Relaxed structures from a DFT study of AlMe3 adsorbed on β-Si3N4(0001) with 6.0 Cl and 6.0 NH per nm²

They can include metastable forms and reference structures, such as a clean host or a free molecule. Learned potentials proposed many of the starting structures, and made any amorphous part.

A slab (AlC3Cl9H36N60Si45), relaxed in r2SCAN+rVV10 with the first 60 atoms held:
154
Lattice="13.1581 0 0 -6.5791 11.3953 0 0 0 30" pbc="T T F"
H 10.907 0.976 5
H 6.859 1.361 5
H 1.971 1.461 5
H 4.328 4.775 5
H 0.28 5.159 5
H 8.55 5.26 5
H -2.251 8.573 5
H 6.859 8.957 5
H 1.971 9.058 5
H 4.546 1.866 5.36
H -0.657 2.727 5.36
H 9.268 3.005 5.359
H -2.033 5.664 5.36
H 5.922 6.525 5.36
H 2.689 6.803 5.359
H 4.546 9.463 5.36
H -0.657 10.323 5.36
H -3.89 10.602 5.359
N 8.772 0 6.197
Si 10.487 0.212 6.197
Si 7.731 1.379 6.197
Si 1.52 2.207 6.197
N -0.203 2.392 6.197
N 4.609 2.426 6.197
N 8.752 2.779 6.197
N 2.193 3.798 6.197
Si 3.908 4.011 6.197
Si 1.152 5.177 6.197
Si 8.099 6.006 6.197
N -1.97 6.225 6.197
N 6.376 6.191 6.197
N 2.173 6.577 6.197
N -4.386 7.597 6.197
Si -2.672 7.809 6.197
Si 7.731 8.975 6.197
Si 1.52 9.804 6.197
N -0.203 9.989 6.197
N 4.609 10.023 6.197
N -4.406 10.375 6.197
N 4.386 0 7.649
N 10.985 1.02 7.649
N 1.97 1.372 7.649
N 6.782 1.406 7.649
Si 5.059 1.591 7.649
Si -1.152 2.42 7.649
Si 9.251 3.586 7.649
N -2.193 3.799 7.649
N 4.406 4.818 7.649
N 0.203 5.205 7.649
N 8.549 5.171 7.649
Si -1.52 5.389 7.649
Si 5.427 6.218 7.649
Si 2.672 7.384 7.649
N 4.386 7.597 7.649
N -2.173 8.617 7.649
N 1.97 8.969 7.649
N 6.782 9.003 7.649
Si 5.059 9.188 7.649
Si -1.152 10.017 7.649
Si -3.908 11.183 7.649
N 8.772 0 9.104
Si 10.488 0.205 9.098
Si 7.736 1.384 9.099
Si 1.512 2.21 9.095
N -0.215 2.389 9.098
N 4.617 2.419 9.098
N 8.755 2.79 9.098
N 2.192 3.799 9.106
Si 3.909 4.004 9.098
Si 1.156 5.183 9.099
Si 8.092 6.008 9.099
N -1.961 6.217 9.099
N 6.365 6.187 9.098
N 2.175 6.588 9.098
N -4.386 7.597 9.105
Si -2.669 7.802 9.099
Si 7.735 8.981 9.099
Si 1.513 9.806 9.099
N -0.214 9.985 9.098
N 4.618 10.016 9.098
N -4.404 10.387 9.096
N 1.984 1.383 10.546
N 4.388 4.826 10.55
N 4.387 -0.001 10.646
N 10.968 1.025 10.55
N 6.786 1.389 10.551
Si 5.07 1.587 10.557
Si -1.161 2.412 10.558
Si 9.248 3.596 10.559
N -2.193 3.798 10.649
N 0.207 5.186 10.553
N 8.563 5.182 10.551
Si -1.51 5.386 10.559
Si 5.419 6.213 10.557
Si 2.67 7.396 10.558
N 4.386 7.598 10.647
N -2.188 8.621 10.552
N 1.982 8.981 10.551
N 6.786 8.989 10.552
Si 5.069 9.185 10.559
Si -1.159 10.008 10.558
Si -3.907 11.191 10.555
N -0.14 2.389 11.923
N 4.578 2.481 11.921
N 8.72 2.725 11.923
N 6.438 6.192 11.921
N -1.998 6.278 11.925
N 2.142 6.525 11.924
N -0.142 9.988 11.923
N 4.577 10.077 11.923
N -4.43 10.317 11.918
Si 10.464 0.221 11.994
Si 7.734 1.355 11.994
Si 1.538 2.232 11.975
Si 3.891 4.022 11.995
Si 1.155 5.158 11.996
Si 8.117 6.02 11.994
Si -2.692 7.816 11.995
Si 7.736 8.951 11.994
Si 1.537 9.819 11.995
N 8.771 0 12.059
N 2.195 3.8 12.066
N -4.385 7.596 12.06
H 4.605 1.962 12.79
H -0.594 2.661 12.786
H 9.176 2.989 12.787
H -2.003 5.748 12.788
H 5.98 6.451 12.786
H 2.599 6.789 12.787
H 4.58 9.551 12.787
H -0.598 10.252 12.787
H -3.926 10.536 12.768
Cl 10.968 1.103 13.792
Cl 2.084 1.304 13.764
Cl 6.72 1.349 13.796
Cl 4.392 4.9 13.792
Cl 0.146 5.14 13.801
Cl 8.627 5.146 13.796
Cl -2.198 8.702 13.796
Cl 2.047 8.946 13.797
Cl 6.729 8.956 13.799
H 3.93 0.044 16.105
H 2.424 4.12 16.185
H -4.149 10.507 16.19
H 12.737 0.672 16.252
H -0.487 2.439 16.272
Al 1.947 1.626 16.608
H 3.937 3.288 16.555
C -3.606 11.348 16.628
C -0.005 1.566 16.723
C 2.873 3.336 16.8
H -3.363 11.06 17.658
H -0.325 1.545 17.771
H 2.801 3.684 17.838

A slab (AlC3Cl9H36N60Si45), relaxed in r2SCAN+rVV10 with the first 60 atoms held:
154
Lattice="13.1581 0 0 -6.5791 11.3953 0 0 0 30" pbc="T T F"
H 10.907 0.976 5
H 6.859 1.361 5
H 1.971 1.461 5
H 4.328 4.775 5
H 0.28 5.159 5
H 8.55 5.26 5
H -2.251 8.573 5
H 6.859 8.957 5
H 1.971 9.058 5
H 4.546 1.866 5.36
H -0.657 2.727 5.36
H 9.268 3.005 5.359
H -2.033 5.664 5.36
H 5.922 6.525 5.36
H 2.689 6.803 5.359
H 4.546 9.463 5.36
H -0.657 10.323 5.36
H -3.89 10.602 5.359
N 8.772 0 6.197
Si 10.487 0.212 6.197
Si 7.731 1.379 6.197
Si 1.52 2.207 6.197
N -0.203 2.392 6.197
N 4.609 2.426 6.197
N 8.752 2.779 6.197
N 2.193 3.798 6.197
Si 3.908 4.011 6.197
Si 1.152 5.177 6.197
Si 8.099 6.006 6.197
N -1.97 6.225 6.197
N 6.376 6.191 6.197
N 2.173 6.577 6.197
N -4.386 7.597 6.197
Si -2.672 7.809 6.197
Si 7.731 8.975 6.197
Si 1.52 9.804 6.197
N -0.203 9.989 6.197
N 4.609 10.023 6.197
N -4.406 10.375 6.197
N 4.386 0 7.649
N 10.985 1.02 7.649
N 1.97 1.372 7.649
N 6.782 1.406 7.649
Si 5.059 1.591 7.649
Si -1.152 2.42 7.649
Si 9.251 3.586 7.649
N -2.193 3.799 7.649
N 4.406 4.818 7.649
N 0.203 5.205 7.649
N 8.549 5.171 7.649
Si -1.52 5.389 7.649
Si 5.427 6.218 7.649
Si 2.672 7.384 7.649
N 4.386 7.597 7.649
N -2.173 8.617 7.649
N 1.97 8.969 7.649
N 6.782 9.003 7.649
Si 5.059 9.188 7.649
Si -1.152 10.017 7.649
Si -3.908 11.183 7.649
N 8.772 0 9.105
Si 10.488 0.205 9.099
Si 7.736 1.384 9.099
Si 1.512 2.21 9.095
N -0.215 2.389 9.097
N 4.617 2.418 9.099
N 8.755 2.79 9.097
N 2.193 3.798 9.107
Si 3.91 4.004 9.099
Si 1.157 5.183 9.098
Si 8.091 6.008 9.099
N -1.961 6.217 9.097
N 6.364 6.186 9.098
N 2.176 6.588 9.098
N -4.386 7.597 9.105
Si -2.669 7.803 9.098
Si 7.736 8.98 9.099
Si 1.513 9.806 9.099
N -0.214 9.985 9.098
N 4.617 10.015 9.098
N -4.404 10.387 9.096
N 1.982 1.382 10.548
N 4.387 -0.001 10.647
N 10.969 1.025 10.55
N 6.786 1.39 10.552
Si 5.07 1.587 10.559
Si -1.163 2.414 10.555
Si 9.248 3.597 10.558
N -2.194 3.8 10.646
N 4.388 4.824 10.553
N 0.207 5.188 10.551
N 8.56 5.182 10.551
Si -1.51 5.387 10.557
Si 5.419 6.211 10.559
Si 2.67 7.395 10.557
N 4.387 7.597 10.647
N -2.189 8.622 10.551
N 1.983 8.98 10.55
N 6.786 8.988 10.551
Si 5.069 9.185 10.558
Si -1.158 10.009 10.558
Si -3.907 11.191 10.555
N -0.144 2.396 11.92
N 4.574 2.478 11.925
N 8.724 2.724 11.922
N 6.437 6.19 11.924
N -2.002 6.279 11.922
N 2.145 6.523 11.922
N -0.14 9.989 11.922
N 4.58 10.077 11.922
N -4.43 10.316 11.918
Si 10.467 0.221 11.995
Si 7.737 1.355 11.995
Si 1.533 2.232 11.976
Si 3.888 4.019 11.997
Si 1.153 5.158 11.996
Si 8.116 6.019 11.995
Si -2.694 7.817 11.993
Si 7.734 8.951 11.994
Si 1.54 9.819 11.994
N 8.775 0 12.059
N 2.192 3.799 12.07
N 8.771 7.595 12.061
H 4.61 1.962 12.796
H -0.598 2.669 12.783
H 9.176 2.992 12.787
H -2.004 5.75 12.785
H 5.981 6.459 12.787
H 2.595 6.793 12.787
H 4.586 9.552 12.788
H -0.595 10.255 12.786
H -3.931 10.539 12.77
Cl 10.974 1.098 13.797
Cl 2.035 1.298 13.773
Cl 6.726 1.351 13.794
Cl 4.388 4.892 13.802
Cl 8.626 5.145 13.797
Cl 0.139 5.153 13.792
Cl -2.195 8.702 13.795
Cl 2.049 8.945 13.796
Cl 6.728 8.956 13.798
H 4.671 2.411 15.883
H 4.504 0.651 15.977
H 2 4.327 16.189
H 0.162 0.317 16.396
C 4.212 1.595 16.449
H -4.977 10.694 16.43
Al 2.268 1.793 16.6
H 0.43 3.615 16.575
C 1.152 0.203 16.848
C 1.498 3.577 16.806
H 4.685 1.602 17.438
H 1.603 3.911 17.846
H 0.985 0.006 17.913

A slab (AlC3Cl9H36N60Si45), relaxed in r2SCAN+rVV10 with the first 60 atoms held:
154
Lattice="13.1581 0 0 -6.5791 11.3953 0 0 0 30" pbc="T T F"
H 10.907 0.976 5
H 6.859 1.361 5
H 1.971 1.461 5
H 4.328 4.775 5
H 0.28 5.159 5
H 8.55 5.26 5
H -2.251 8.573 5
H 6.859 8.957 5
H 1.971 9.058 5
H 4.546 1.866 5.36
H -0.657 2.727 5.36
H 9.268 3.005 5.359
H -2.033 5.664 5.36
H 5.922 6.525 5.36
H 2.689 6.803 5.359
H 4.546 9.463 5.36
H -0.657 10.323 5.36
H -3.89 10.602 5.359
N 8.772 0 6.197
Si 10.487 0.212 6.197
Si 7.731 1.379 6.197
Si 1.52 2.207 6.197
N -0.203 2.392 6.197
N 4.609 2.426 6.197
N 8.752 2.779 6.197
N 2.193 3.798 6.197
Si 3.908 4.011 6.197
Si 1.152 5.177 6.197
Si 8.099 6.006 6.197
N -1.97 6.225 6.197
N 6.376 6.191 6.197
N 2.173 6.577 6.197
N -4.386 7.597 6.197
Si -2.672 7.809 6.197
Si 7.731 8.975 6.197
Si 1.52 9.804 6.197
N -0.203 9.989 6.197
N 4.609 10.023 6.197
N -4.406 10.375 6.197
N 4.386 0 7.649
N 10.985 1.02 7.649
N 1.97 1.372 7.649
N 6.782 1.406 7.649
Si 5.059 1.591 7.649
Si -1.152 2.42 7.649
Si 9.251 3.586 7.649
N -2.193 3.799 7.649
N 4.406 4.818 7.649
N 0.203 5.205 7.649
N 8.549 5.171 7.649
Si -1.52 5.389 7.649
Si 5.427 6.218 7.649
Si 2.672 7.384 7.649
N 4.386 7.597 7.649
N -2.173 8.617 7.649
N 1.97 8.969 7.649
N 6.782 9.003 7.649
Si 5.059 9.188 7.649
Si -1.152 10.017 7.649
Si -3.908 11.183 7.649
N 8.773 0.001 9.106
Si 10.489 0.208 9.099
Si 7.735 1.385 9.098
Si 1.514 2.211 9.097
N -0.214 2.39 9.097
N 4.616 2.417 9.094
N 8.754 2.791 9.098
N 2.193 3.8 9.104
Si 3.911 4.004 9.101
Si 1.157 5.182 9.098
Si 8.089 6.009 9.098
N -1.963 6.216 9.098
N 6.365 6.193 9.097
N 2.177 6.589 9.102
N -4.386 7.597 9.106
Si -2.67 7.802 9.098
Si 7.735 8.981 9.099
Si 1.514 9.807 9.098
N -0.213 9.983 9.097
N 4.619 10.018 9.098
N -4.406 10.387 9.098
N 1.984 1.387 10.549
N 6.784 1.39 10.549
N 4.397 4.822 10.544
N 10.97 1.029 10.552
Si 5.064 1.585 10.552
Si -1.156 2.416 10.559
Si 9.246 3.599 10.558
N 0.207 5.184 10.551
N 8.546 5.18 10.555
Si -1.508 5.386 10.558
Si 5.413 6.21 10.555
Si 2.672 7.399 10.56
N 4.389 7.602 10.649
N -2.191 8.619 10.552
N 1.986 8.985 10.554
N 6.787 8.991 10.553
Si 5.07 9.19 10.559
Si -1.162 10.008 10.555
Si -3.91 11.197 10.555
N -2.194 11.39 10.638
N -2.195 3.8 10.65
N -0.131 2.4 11.921
N 4.564 2.466 11.909
N 8.716 2.73 11.924
N 6.419 6.19 11.939
N -2.007 6.276 11.922
N 2.142 6.533 11.928
N -0.144 9.993 11.92
N 4.576 10.081 11.925
N -4.433 10.329 11.924
Si 10.464 0.225 11.994
Si 7.731 1.361 11.989
Si 1.552 2.24 11.987
Si 3.923 4.039 12.024
Si 1.165 5.155 11.99
Si 8.105 6.025 11.993
Si -2.698 7.815 11.992
Si 7.737 8.964 11.995
Si 1.534 9.828 11.992
N 8.77 0.008 12.062
N 2.208 3.812 12.067
N 8.765 7.599 12.062
H 4.573 1.932 12.768
H -0.588 2.659 12.786
H 9.192 2.976 12.783
H -2.011 5.746 12.785
H 6.008 6.635 12.751
H 2.435 6.928 12.813
H 4.573 9.553 12.789
H -0.604 10.246 12.785
H -3.975 10.595 12.787
C 4.448 4.74 13.669
Cl 10.966 1.109 13.794
Cl 2.054 1.362 13.8
Cl 6.722 1.362 13.801
H 5.514 4.596 13.844
Cl 8.621 5.147 13.797
Cl 0.15 5.174 13.798
H 4.181 5.789 13.811
Cl -2.195 8.693 13.796
Cl 6.72 8.945 13.794
Cl 2.042 8.966 13.802
H 3.868 4.131 14.376
Cl 4.27 7.438 16.14
H 1.994 4.723 16.216
H 6.385 3.677 16.325
H 7.013 5.329 16.365
Al 4.457 5.349 16.515
H 2.913 3.314 16.758
C 6.251 4.664 16.776
C 2.806 4.396 16.87
H 6.462 4.552 17.845
H 2.474 4.579 17.897

A slab (AlC3Cl9H36N60Si45), relaxed in r2SCAN+rVV10 with the first 60 atoms held:
154
Lattice="13.1581 0 0 -6.5791 11.3953 0 0 0 30" pbc="T T F"
H 10.907 0.976 5
H 6.859 1.361 5
H 1.971 1.461 5
H 4.328 4.775 5
H 0.28 5.159 5
H 8.55 5.26 5
H -2.251 8.573 5
H 6.859 8.957 5
H 1.971 9.058 5
H 4.546 1.866 5.36
H -0.657 2.727 5.36
H 9.268 3.005 5.359
H -2.033 5.664 5.36
H 5.922 6.525 5.36
H 2.689 6.803 5.359
H 4.546 9.463 5.36
H -0.657 10.323 5.36
H -3.89 10.602 5.359
N 8.772 0 6.197
Si 10.487 0.212 6.197
Si 7.731 1.379 6.197
Si 1.52 2.207 6.197
N -0.203 2.392 6.197
N 4.609 2.426 6.197
N 8.752 2.779 6.197
N 2.193 3.798 6.197
Si 3.908 4.011 6.197
Si 1.152 5.177 6.197
Si 8.099 6.006 6.197
N -1.97 6.225 6.197
N 6.376 6.191 6.197
N 2.173 6.577 6.197
N -4.386 7.597 6.197
Si -2.672 7.809 6.197
Si 7.731 8.975 6.197
Si 1.52 9.804 6.197
N -0.203 9.989 6.197
N 4.609 10.023 6.197
N -4.406 10.375 6.197
N 4.386 0 7.649
N 10.985 1.02 7.649
N 1.97 1.372 7.649
N 6.782 1.406 7.649
Si 5.059 1.591 7.649
Si -1.152 2.42 7.649
Si 9.251 3.586 7.649
N -2.193 3.799 7.649
N 4.406 4.818 7.649
N 0.203 5.205 7.649
N 8.549 5.171 7.649
Si -1.52 5.389 7.649
Si 5.427 6.218 7.649
Si 2.672 7.384 7.649
N 4.386 7.597 7.649
N -2.173 8.617 7.649
N 1.97 8.969 7.649
N 6.782 9.003 7.649
Si 5.059 9.188 7.649
Si -1.152 10.017 7.649
Si -3.908 11.183 7.649
N 8.772 0.002 9.106
Si 10.488 0.207 9.098
Si 7.733 1.385 9.1
Si 1.514 2.212 9.094
N -0.214 2.389 9.097
N 4.614 2.416 9.096
N 8.755 2.791 9.099
N 2.193 3.799 9.106
Si 3.912 4.005 9.105
Si 1.157 5.182 9.099
Si 8.09 6.009 9.098
N -1.961 6.216 9.099
N 6.366 6.193 9.096
N 2.175 6.59 9.1
N -4.385 7.598 9.107
Si -2.669 7.802 9.098
Si 7.736 8.981 9.098
Si 1.514 9.807 9.098
N -0.213 9.983 9.098
N 4.618 10.018 9.097
N -4.405 10.388 9.097
N 10.971 1.028 10.55
N 1.984 1.385 10.547
N 4.393 4.825 10.544
N 6.782 1.39 10.551
Si 5.062 1.591 10.56
Si -1.157 2.415 10.558
Si 9.248 3.598 10.558
N 0.209 5.184 10.553
N 8.554 5.182 10.553
Si -1.506 5.386 10.559
Si 5.413 6.207 10.553
Si 2.673 7.398 10.557
N 4.389 7.601 10.649
N -2.189 8.62 10.552
N 1.988 8.985 10.551
N 6.787 8.994 10.552
Si 5.069 9.188 10.557
Si -1.16 10.008 10.556
Si -3.907 11.194 10.554
N -2.192 11.391 10.644
N -2.193 3.799 10.652
N -0.13 2.398 11.922
N 4.559 2.474 11.915
N 8.719 2.728 11.924
N 6.429 6.194 11.927
N -2.003 6.277 11.924
N 2.136 6.537 11.925
N -0.141 9.986 11.923
N 4.577 10.082 11.921
N -4.429 10.322 11.922
Si 10.464 0.225 11.99
Si 7.731 1.36 11.991
Si 1.552 2.258 11.967
Si 3.933 4.058 12.046
Si 1.164 5.159 11.995
Si 8.11 6.023 11.993
Si -2.694 7.815 11.993
Si 7.738 8.957 11.99
Si 1.538 9.826 11.989
N 8.771 0.005 12.06
N 2.209 3.816 12.078
N 8.769 7.598 12.063
H 4.635 1.966 12.787
H -0.582 2.684 12.782
H 9.184 2.983 12.785
H -2.004 5.748 12.787
H 5.997 6.565 12.764
H 2.481 6.893 12.806
H 4.575 9.555 12.785
H -0.598 10.253 12.786
H -3.912 10.528 12.767
C 4.451 4.795 13.662
Cl 10.97 1.109 13.786
Cl 2.069 1.306 13.778
Cl 6.724 1.354 13.801
Cl 8.622 5.149 13.798
Cl 0.15 5.172 13.802
H 4.236 5.858 13.784
Cl -2.199 8.701 13.797
Cl 2.052 8.962 13.804
Cl 6.721 8.952 13.796
H 5.509 4.624 13.864
H 3.874 4.272 14.431
H -0.515 2.934 15.711
H -4.846 10.583 16.221
H -3.217 11.259 16.37
H 12.23 1.382 16.451
Al 1.615 1.737 16.478
C -0.258 2.241 16.516
C -4.246 11.344 16.729
Cl 2.992 3.341 16.752
H -0.478 2.763 17.453
H -4.232 11.083 17.792

The free adsorbate (AlC3H9), relaxed in r2SCAN+rVV10:
13
AlC3H9
Al -0.003 -0.001 -0.006
C 0.767 -1.796 0.019
H 0.584 -2.28 0.984
H 1.846 -1.815 -0.15
H 0.302 -2.445 -0.729
C -1.939 0.237 0.091
H -2.501 -0.698 0.081
H -2.305 0.851 -0.738
H -2.219 0.777 1.002
C 1.169 1.558 -0.116
H 1.935 1.536 0.666
H 1.718 1.564 -1.064
H 0.645 2.512 -0.039
